Relaxed crystal structures

Ag2CdGeSe4 (I-42m), relaxed in r2SCAN+rVV10:
{"group": "I-42m", "cell": {"a": 5.856, "c": 12.126}, "sites": [["Ag", "4d", 0, 0.5, 0.25], ["Cd", "2a", 0, 0, 0], ["Ge", "2b", 0, 0, 0.5], ["Se", "8i", 0.2286, 0.2286, 0.3812]]}

Ag2CdGeSe4 (I-4), relaxed in r2SCAN+rVV10:
{"group": "I-4", "cell": {"a": 6.029, "c": 11.451}, "sites": [["Ag", "2a", 0, 0, 0], ["Ge", "2b", 0, 0, 0.5], ["Ag", "2c", 0, 0.5, 0.25], ["Cd", "2d", 0, 0.5, 0.75], ["Se", "8g", 0.2682, 0.2719, 0.1171]]}

Cd4BeSe5 (I-4), relaxed in r2SCAN+rVV10:
{"group": "I-4", "cell": {"a": 9.291, "c": 5.929}, "sites": [["Cd", "8g", 0.1036, 0.2903, 0.4995], ["Be", "2a", 0, 0, 0], ["Se", "2c", 0, 0.5, 0.25], ["Se", "8g", 0.085, 0.8198, 0.7844]]}

Mg4CdSe5 (I-4), relaxed in r2SCAN+rVV10:
{"group": "I-4", "cell": {"a": 9.424, "c": 5.962}, "sites": [["Mg", "8g", 0.0997, 0.3014, 0.4992], ["Cd", "2a", 0, 0, 0], ["Se", "2c", 0, 0.5, 0.25], ["Se", "8g", 0.1028, 0.7952, 0.7428]]}

AgCd2GaSe4 (I-42m), relaxed in r2SCAN+rVV10:
{"group": "I-42m", "cell": {"a": 6.053, "c": 11.533}, "sites": [["Ag", "2a", 0, 0, 0], ["Cd", "4d", 0, 0.5, 0.25], ["Ga", "2b", 0, 0, 0.5], ["Se", "8i", 0.2334, 0.2334, 0.383]]}
